Relaxed surfaces of BaBi2Rh4Ga6Ir4 (P4/mmm)

Miller indices refer to the conventional cell with roughly a = 4.2 Å, c = 16.6 Å. A slab's termination, or an adsorbate's site, needn't be the most stable one. Unless it was free, the lattice is the bulk crystal's, which may come from another functional.

A (101) slab (3 Ba, 6 Bi, 18 Ga, 12 Ir and 12 Rh atoms), relaxed in r2SCAN with the first 19 atoms held:
51
Lattice="4.2341 0 0 0 17.1755 0 0 0 28.7203" pbc="T T F"
Rh 0 11.911 12.173
Ga 0 3.961 12.336
Bi 2.117 13.641 12.613
Ir 2.117 5.554 12.741
Ga 0 7.022 13.114
Ir 2.117 8.49 13.488
Bi 2.117 0.403 13.615
Ga 0 10.083 13.893
Rh 0 2.133 14.055
Rh 2.117 11.389 14.225
Ga 2.117 3.531 14.411
Ir 0 5.032 14.793
Ga 2.117 6.5 15.166
Ba 0 15.088 15.166
Ir 0 7.968 15.539
Ga 2.117 9.469 15.921
Rh 2.117 1.611 16.107
Rh 0 10.867 16.277
Ga 0 2.918 16.439
Rh 2.117 4.05 8.037
Ga 0 5.35 8.095
Ir 2.117 6.744 8.772
Ga 0 8.217 8.778
Bi 2.117 1.645 9.193
Ir 2.117 9.511 9.489
Ga 0 11.075 9.618
Rh 0 3.245 9.923
Ga 2.117 4.676 10.335
Rh 2.117 12.273 10.254
Ir 0 6.096 10.782
Ba 0 16.724 10.947
Ga 2.117 7.581 11.078
Ir 0 9.004 11.528
Ga 2.117 10.467 11.827
Rh 2.117 2.622 11.95
Bi 2.117 12.557 16.738
Ir 2.117 4.512 16.76
Ga 0 5.95 17.174
Ir 2.117 7.444 17.507
Bi 2.117 16.635 17.947
Ga 0 8.963 17.988
Rh 0 1.181 18.148
Rh 2.117 10.305 18.37
Ir 0 4.004 18.743
Ga 2.117 2.543 18.758
Ga 2.117 5.316 19.482
Ir 0 6.807 19.471
Ba 0 13.113 19.461
Ga 2.117 8.045 20.228
Rh 0 9.491 20.349
Bi 2.117 11.021 21.113

A (113) slab (4 Ba, 8 Bi, 24 Ga, 16 Ir and 16 Rh atoms), relaxed in r2SCAN with the first 26 atoms held:
68
Lattice="5.988 0 0 2.994 18.9142 0 0 0 26.3394" pbc="T T F"
Rh 4.491 10.579 11.357
Rh 7.485 10.579 11.357
Ga 5.988 1.702 11.67
Ga 2.994 1.785 11.715
Ba 5.988 14.649 11.852
Ga 5.988 8.599 11.99
Ga 2.994 8.682 12.035
Rh 4.491 18.719 12.347
Rh 7.485 18.719 12.347
Ir 1.497 6.525 12.572
Ir 4.491 6.525 12.572
Bi 2.994 16.437 12.817
Ga 2.994 4.481 13.17
Ga 5.988 4.481 13.17
Bi 5.988 11.439 13.522
Ir 1.497 2.437 13.768
Ir 4.491 2.437 13.768
Rh 1.497 9.157 13.992
Rh 4.491 9.157 13.992
Ga 2.994 0.28 14.305
Ga 5.988 0.363 14.35
Ba 2.994 13.227 14.487
Ga 2.994 7.177 14.624
Ga 5.988 7.26 14.669
Rh 4.491 17.297 14.982
Rh 7.485 17.297 14.982
Ga 5.988 7.061 8.08
Bi 5.988 13.979 8.182
Ir 1.54 5.172 8.699
Ir 4.448 5.172 8.699
Ga 2.994 3.107 8.845
Ga 5.988 3.195 8.854
Rh 4.455 11.969 8.936
Rh 7.521 11.969 8.936
Ga 2.994 9.892 9.143
Ba 2.994 16.506 9.057
Ga 5.988 10.075 9.323
Rh 1.505 1.349 9.739
Rh 4.483 1.349 9.739
Ir 1.486 8.018 9.933
Ir 4.502 8.018 9.933
Bi 5.988 17.983 10.034
Ga 2.994 6.012 10.511
Ga 5.988 5.887 10.573
Bi 2.994 12.858 10.931
Ir 1.494 3.847 11.205
Ir 4.494 3.847 11.205
Ir 1.484 5.108 15.135
Ir 4.504 5.108 15.135
Bi 5.988 15.007 15.432
Ga 5.988 2.959 15.845
Ga 2.994 3.055 15.764
Bi 2.994 9.901 16.294
Ir 1.508 0.935 16.393
Ir 4.48 0.935 16.393
Rh 1.527 7.605 16.594
Rh 4.461 7.605 16.594
Ga 2.994 17.849 17.05
Ga 5.988 17.916 17.163
Ba 5.988 11.372 17.292
Rh 4.487 15.898 17.394
Rh 7.489 15.898 17.394
Ga 2.994 5.791 17.505
Ga 5.988 5.848 17.492
Ir 1.465 3.802 17.644
Ir 4.523 3.802 17.644
Bi 2.994 13.852 18.151
Ga 2.994 1.908 18.258

A (201) slab (5 Ba, 10 Bi, 30 Ga, 20 Ir and 20 Rh atoms), relaxed in r2SCAN with the first 32 atoms held:
85
Lattice="4.2341 0 0 0 33.559 0 0 0 26.0444" pbc="T T F"
Ga 2.117 7.989 11.05
Ga 0 24.769 11.05
Ir 0 9.492 11.241
Ir 2.117 26.271 11.241
Ga 2.117 11.028 11.437
Ga 0 27.901 11.449
Rh 0 12.459 11.619
Rh 2.117 29.239 11.619
Bi 2.117 14.23 11.844
Ba 0 33.025 12.1
Bi 2.117 18.261 12.357
Rh 2.117 3.252 12.582
Rh 0 20.032 12.582
Ga 0 4.589 12.752
Ga 2.117 21.463 12.764
Ir 2.117 6.219 12.959
Ir 0 22.999 12.959
Ga 0 7.722 13.15
Ga 2.117 24.501 13.15
Ir 2.117 9.225 13.341
Ir 0 26.004 13.341
Ga 0 10.855 13.549
Ga 2.117 27.54 13.537
Rh 2.117 12.192 13.719
Rh 0 28.971 13.719
Bi 2.117 30.742 13.944
Ba 0 15.978 14.2
Bi 2.117 1.214 14.457
Rh 0 2.985 14.682
Rh 2.117 19.764 14.682
Ga 2.117 4.416 14.864
Ga 0 21.102 14.852
Ba 0 2.397 7.258
Bi 2.117 19.231 7.825
Ga 0 5.519 8.346
Ga 2.117 22.297 8.316
Rh 0 20.845 8.384
Rh 2.117 4.086 8.488
Ga 0 8.359 8.624
Ga 2.117 25.108 8.692
Ir 2.117 6.894 8.845
Ir 0 23.623 8.892
Ga 2.117 27.949 9.066
Ir 2.117 9.711 9.236
Ga 0 11.308 9.198
Ir 0 26.511 9.258
Rh 0 29.372 9.522
Rh 2.117 12.592 9.649
Bi 2.117 31.093 9.566
Ba 0 17.326 9.712
Bi 2.117 1.805 10.167
Rh 0 3.569 10.435
Rh 2.117 20.308 10.446
Ga 2.117 5.054 10.702
Ga 0 21.69 10.654
Ir 0 6.481 10.934
Ir 2.117 23.264 10.932
Ir 0 5.943 14.983
Ir 2.117 22.722 14.978
Ga 2.117 7.416 15.238
Ga 0 24.204 15.199
Ir 0 8.921 15.357
Ir 2.117 25.73 15.358
Ga 2.117 10.397 15.597
Ga 0 27.301 15.638
Rh 0 11.862 15.836
Rh 2.117 28.688 15.859
Bi 2.117 13.57 16.189
Ba 0 31.627 16.605
Rh 2.117 2.858 16.654
Bi 2.117 17.874 16.666
Rh 0 19.604 16.766
Ir 0 22.477 17.006
Ga 0 4.127 17.122
Ir 2.117 5.71 17.057
Ga 2.117 21.047 17.218
Ir 2.117 8.578 17.418
Ir 0 25.34 17.373
Ga 0 7.103 17.576
Ga 2.117 23.864 17.586
Rh 2.117 11.362 17.779
Ga 0 10.062 17.907
Rh 0 28.116 17.918
Ga 2.117 26.662 17.966
Bi 2.117 29.728 18.493

A (201) slab (5 Ba, 10 Bi, 30 Ga, 20 Ir and 20 Rh atoms), relaxed in r2SCAN with the first 36 atoms held:
85
Lattice="4.2341 0 0 0 33.559 0 0 0 27.663" pbc="T T F"
Ba 0 33.025 11.619
Bi 2.117 18.261 11.875
Rh 2.117 3.252 12.1
Rh 0 20.032 12.1
Ga 0 4.589 12.27
Ga 2.117 21.463 12.282
Ir 2.117 6.219 12.478
Ir 0 22.999 12.478
Ga 0 7.722 12.669
Ga 2.117 24.501 12.669
Ir 2.117 9.225 12.86
Ir 0 26.004 12.86
Ga 0 10.855 13.067
Ga 2.117 27.54 13.055
Rh 2.117 12.192 13.237
Rh 0 28.971 13.237
Bi 2.117 30.742 13.463
Ba 0 15.978 13.719
Bi 2.117 1.214 13.975
Rh 0 2.985 14.2
Rh 2.117 19.764 14.2
Ga 2.117 4.416 14.382
Ga 0 21.102 14.371
Ir 0 5.952 14.578
Ir 2.117 22.732 14.578
Ga 2.117 7.455 14.769
Ga 0 24.234 14.769
Ir 0 8.957 14.96
Ir 2.117 25.737 14.96
Ga 2.117 10.494 15.155
Ga 0 27.367 15.167
Rh 0 11.925 15.337
Rh 2.117 28.704 15.337
Bi 2.117 13.695 15.563
Ba 0 32.491 15.819
Bi 2.117 17.727 16.075
Ga 0 5.283 7.949
Rh 2.117 3.968 8.079
Ga 0 8.266 8.232
Ir 2.117 6.792 8.4
Ir 2.117 9.65 8.749
Ga 0 11.208 8.659
Ba 0 18.801 8.925
Rh 2.117 12.444 9.11
Bi 2.117 1.766 9.672
Rh 0 3.5 10.019
Ga 0 21.964 9.958
Rh 2.117 20.509 10.094
Ga 2.117 4.999 10.218
Ga 0 24.833 10.265
Ir 0 6.478 10.466
Ir 2.117 23.355 10.456
Ga 2.117 7.979 10.575
Ir 0 9.454 10.844
Ir 2.117 26.208 10.845
Ga 0 27.8 10.81
Ga 2.117 10.944 10.963
Rh 0 12.419 11.115
Bi 2.117 14.188 11.173
Rh 2.117 29.106 11.264
Rh 2.117 2.699 16.277
Rh 0 19.545 16.255
Ga 0 4.066 16.465
Ir 2.117 5.672 16.591
Ir 0 22.478 16.561
Ga 2.117 21.002 16.694
Ga 0 7.15 16.825
Ir 0 25.412 16.949
Ir 2.117 8.68 16.975
Ga 2.117 23.901 17.112
Ga 0 10.248 17.262
Rh 0 28.243 17.414
Rh 2.117 11.634 17.479
Ga 2.117 26.736 17.505
Bi 2.117 29.921 17.771
Ba 0 14.51 18.215
Bi 2.117 0.809 18.262
Rh 0 2.537 18.359
Ir 0 5.407 18.626
Ga 2.117 3.97 18.831
Ir 0 8.273 18.996
Ga 2.117 6.797 19.205
Rh 0 11.048 19.543
Ga 2.117 9.597 19.585
Bi 2.117 12.653 20.131

A (100) slab (3 Ba, 6 Bi, 18 Ga, 12 Ir and 12 Rh atoms), relaxed in r2SCAN with the first 17 atoms held:
51
Lattice="4.2341 0 0 0 16.6454 0 0 0 26.3853" pbc="T T F"
Ba 0 0 12.134
Rh 2.117 3.817 12.134
Ga 0 5.165 12.134
Ir 2.117 6.808 12.134
Ga 0 8.323 12.134
Ir 2.117 9.837 12.134
Ga 0 11.481 12.134
Rh 2.117 12.829 12.134
Bi 2.117 2.032 14.251
Rh 0 3.817 14.251
Ga 2.117 5.259 14.251
Ir 0 6.808 14.251
Ga 2.117 8.323 14.251
Ir 0 9.837 14.251
Ga 2.117 11.386 14.251
Rh 0 12.829 14.251
Bi 2.117 14.614 14.251
Ga 0 8.323 7.611
Ga 0 5.348 7.729
Ga 0 11.298 7.729
Ba 0 0 7.909
Rh 2.117 4.021 8.008
Ir 2.117 6.889 7.991
Ir 2.117 9.756 7.991
Rh 2.117 12.624 8.008
Bi 2.117 2.067 9.878
Bi 2.117 14.578 9.878
Rh 0 3.842 9.998
Ga 2.117 5.331 10.017
Ga 2.117 8.323 10.012
Ga 2.117 11.314 10.017
Rh 0 12.803 9.998
Ir 0 6.815 10.106
Ir 0 9.83 10.106
Ir 2.117 6.806 16.285
Ga 0 8.323 16.335
Ir 2.117 9.839 16.285
Rh 2.117 3.815 16.36
Ga 0 5.206 16.363
Ga 0 11.44 16.363
Rh 2.117 12.831 16.36
Ba 0 0 16.842
Ir 0 6.87 18.341
Ir 0 9.775 18.341
Rh 0 4.009 18.471
Rh 0 12.637 18.471
Bi 2.117 2.309 18.659
Ga 2.117 5.48 18.734
Ga 2.117 8.323 18.734
Ga 2.117 11.166 18.734
Bi 2.117 14.337 18.659

A (203) slab (6 Ba, 12 Bi, 36 Ga, 24 Ir and 24 Rh atoms), relaxed in r2SCAN with the first 63 atoms held:
102
Lattice="4.2341 0 0 0 35.6319 0 0 0 31.5168" pbc="T T F"
Ga 0 3.316 12.336
Ga 2.117 21.22 12.37
Ba 0 15.552 12.473
Ga 2.117 9.883 12.576
Ga 0 27.788 12.61
Ir 2.117 4.851 12.922
Ir 0 22.667 12.922
Rh 0 11.231 13.091
Rh 2.117 29.047 13.091
Bi 2.117 35.266 13.198
Ga 0 6.266 13.462
Ga 2.117 24.082 13.462
Bi 2.117 12.899 13.727
Rh 0 1.302 13.834
Rh 2.117 19.118 13.834
Ir 2.117 7.682 14.002
Ir 0 25.498 14.002
Ga 2.117 2.65 14.348
Ga 0 20.377 14.314
Ba 0 32.613 14.451
Ga 0 9.217 14.588
Ga 2.117 26.945 14.554
Ir 0 4.097 14.9
Ir 2.117 21.913 14.9
Rh 2.117 10.476 15.069
Rh 0 28.292 15.069
Bi 2.117 16.695 15.176
Ga 2.117 5.512 15.44
Ga 0 23.328 15.44
Bi 2.117 29.96 15.705
Rh 2.117 0.547 15.812
Rh 0 18.363 15.812
Ir 0 6.927 15.98
Ir 2.117 24.743 15.98
Ga 0 1.806 16.292
Ga 2.117 19.711 16.326
Ba 0 14.042 16.429
Ga 2.117 8.374 16.532
Ga 0 26.278 16.566
Ir 2.117 3.342 16.878
Ir 0 21.158 16.878
Rh 0 9.722 17.047
Rh 2.117 27.538 17.047
Bi 2.117 33.757 17.154
Ga 0 4.757 17.418
Ga 2.117 22.573 17.418
Bi 2.117 11.389 17.683
Rh 2.117 17.608 17.79
Rh 0 35.424 17.79
Ir 2.117 6.172 17.958
Ir 0 23.988 17.958
Ga 2.117 1.14 18.304
Ga 0 18.868 18.27
Ba 0 31.104 18.407
Ga 0 7.708 18.544
Ga 2.117 25.435 18.51
Ir 0 2.587 18.856
Ir 2.117 20.403 18.856
Rh 2.117 8.967 19.025
Rh 0 26.783 19.025
Bi 2.117 15.186 19.132
Ga 2.117 4.002 19.396
Ga 0 21.818 19.396
Rh 2.117 4.064 8.03
Ga 0 5.336 8.275
Bi 2.117 1.537 8.706
Ir 2.117 6.593 9.135
Ga 0 8.045 9.288
Rh 0 2.96 9.801
Rh 2.117 20.8 10.057
Ir 2.117 9.219 10.162
Ga 0 22.096 10.259
Ga 2.117 4.299 10.409
Ga 0 10.747 10.461
Ba 0 35.28 10.504
Ir 0 5.639 11.048
Bi 2.117 18.256 11.096
Ir 2.117 23.477 11.059
Rh 2.117 11.882 11.23
Ga 0 24.965 11.279
Ga 2.117 7.092 11.518
Rh 2.117 2.051 11.768
Rh 0 19.851 11.856
Ir 0 8.444 12.125
Ir 2.117 26.22 12.123
Rh 0 16.887 19.712
Ir 0 5.403 19.798
Bi 2.117 28.412 19.816
Ir 2.117 23.223 19.875
Ba 0 11.635 20.453
Ga 2.117 18.179 20.486
Ga 0 24.683 20.46
Ga 2.117 6.515 20.738
Ir 0 19.655 20.7
Rh 0 7.948 20.941
Rh 2.117 25.954 20.993
Ga 2.117 20.854 21.603
Ir 0 22.356 21.78
Bi 2.117 9.371 21.853
Ga 2.117 23.444 22.657
Rh 0 24.922 22.842
Bi 2.117 26.272 23.688
